Relaxed crystal structures

Sc2Ni4Al3 (Cmce), relaxed in r2SCAN:
{"group": "Cmce", "cell": {"a": 5.24, "b": 14.736, "c": 6.68}, "sites": [["Sc", "8f", 0, 0.1019, 0.4121], ["Ni", "8e", 0.25, 0.4281, 0.25], ["Ni", "8f", 0, 0.1678, 0.0157], ["Al", "4a", 0, 0, 0], ["Al", "8e", 0.25, 0.263, 0.25]]}

Sc5Ni2Sn (I4/mcm), relaxed in r2SCAN:
{"group": "I4/mcm", "cell": {"a": 7.19, "c": 12.428}, "sites": [["Sc", "4c", 0, 0, 0], ["Sc", "16l", 0.159, 0.659, 0.1342], ["Ni", "8h", 0.3713, 0.8713, 0], ["Sn", "4a", 0, 0, 0.25]]}

Y6Ni16Ge7 (Fm-3m), relaxed in r2SCAN:
{"group": "Fm-3m", "cell": {"a": 11.876}, "sites": [["Y", "24e", 0.2131, 0, 0], ["Ni", "32f", 0.1728, 0.1728, 0.1728], ["Ni", "32f", 0.3777, 0.3777, 0.3777], ["Ge", "4b", 0.5, 0.5, 0.5], ["Ge", "24d", 0, 0.25, 0.25]]}

Sm6Ni16Si7 (Fm-3m), relaxed in r2SCAN:
{"group": "Fm-3m", "cell": {"a": 11.805}, "sites": [["Sm", "24e", 0.2109, 0, 0], ["Ni", "32f", 0.1733, 0.1733, 0.1733], ["Ni", "32f", 0.3783, 0.3783, 0.3783], ["Si", "4b", 0.5, 0.5, 0.5], ["Si", "24d", 0, 0.25, 0.25]]}

Sm6Ni16AlSi6 (Fm-3m), relaxed in r2SCAN:
{"group": "Fm-3m", "cell": {"a": 11.856}, "sites": [["Sm", "24e", 0.2126, 0, 0], ["Ni", "32f", 0.1729, 0.1729, 0.1729], ["Ni", "32f", 0.3751, 0.3751, 0.3751], ["Al", "4b", 0.5, 0.5, 0.5], ["Si", "24d", 0, 0.25, 0.25]]}

Ca6Ni16Si7 (Fm-3m), relaxed in r2SCAN:
{"group": "Fm-3m", "cell": {"a": 11.677}, "sites": [["Ca", "24e", 0.2095, 0, 0], ["Ni", "32f", 0.1738, 0.1738, 0.1738], ["Ni", "32f", 0.3785, 0.3785, 0.3785], ["Si", "4b", 0.5, 0.5, 0.5], ["Si", "24d", 0, 0.25, 0.25]]}

Ca4Y2Ni16Si7 (I4/mmm), relaxed in r2SCAN:
{"group": "I4/mmm", "cell": {"a": 8.269, "c": 11.7}, "sites": [["Y", "4e", 0, 0, 0.2202], ["Ca", "8h", 0.2099, 0.2099, 0], ["Ni", "16n", 0, 0.3446, 0.1739], ["Ni", "16n", 0, 0.2457, 0.3796], ["Si", "2b", 0, 0, 0.5], ["Si", "4c", 0, 0.5, 0], ["Si", "8f", 0.25, 0.25, 0.25]]}

Ca6Ni8Cu8Si7H (Fm-3m), relaxed in r2SCAN:
{"group": "Fm-3m", "cell": {"a": 11.822}, "sites": [["Ca", "24e", 0.204, 0, 0], ["Ni", "32f", 0.1744, 0.1744, 0.1744], ["Cu", "32f", 0.3793, 0.3793, 0.3793], ["Si", "4b", 0.5, 0.5, 0.5], ["Si", "24d", 0, 0.25, 0.25], ["H", "4a", 0, 0, 0]]}

Yb6Ni16Si7 (Fm-3m), relaxed in r2SCAN:
{"group": "Fm-3m", "cell": {"a": 11.609}, "sites": [["Yb", "24e", 0.2108, 0, 0], ["Ni", "32f", 0.1719, 0.1719, 0.1719], ["Ni", "32f", 0.3788, 0.3788, 0.3788], ["Si", "4b", 0.5, 0.5, 0.5], ["Si", "24d", 0, 0.25, 0.25]]}

Ca6Ni16Si7 (R3m), relaxed in r2SCAN:
{"group": "R3m", "cell": {"a": 5.155, "c": 54.026}, "sites": [["Ca", "3a", 0, 0, 0.0327], ["Ca", "3a", 0, 0, 0.97], ["Ca", "3a", 0, 0, 0.0949], ["Ca", "3a", 0, 0, 0.9063], ["Ca", "3a", 0, 0, 0.1547], ["Ca", "3a", 0, 0, 0.8452], ["Ni", "9b", 0.5084, 0.4916, 0.0036], ["Ni", "9b", 0.5036, 0.4964, 0.0645], ["Ni", "9b", 0.4995, 0.5005, 0.9352], ["Ni", "9b", 0.4973, 0.5027, 0.1296], ["Ni", "9b", 0.5018, 0.4982, 0.8698], ["Si", "3a", 0, 0, 0.4997], ["Si", "3a", 0, 0, 0.2349], ["Si", "3a", 0, 0, 0.4298], ["Si", "3a", 0, 0, 0.5692], ["Si", "3a", 0, 0, 0.7647], ["Si", "3a", 0, 0, 0.3666], ["Si", "3a", 0, 0, 0.6354], ["Ni", "3a", 0, 0, 0.3035]]}
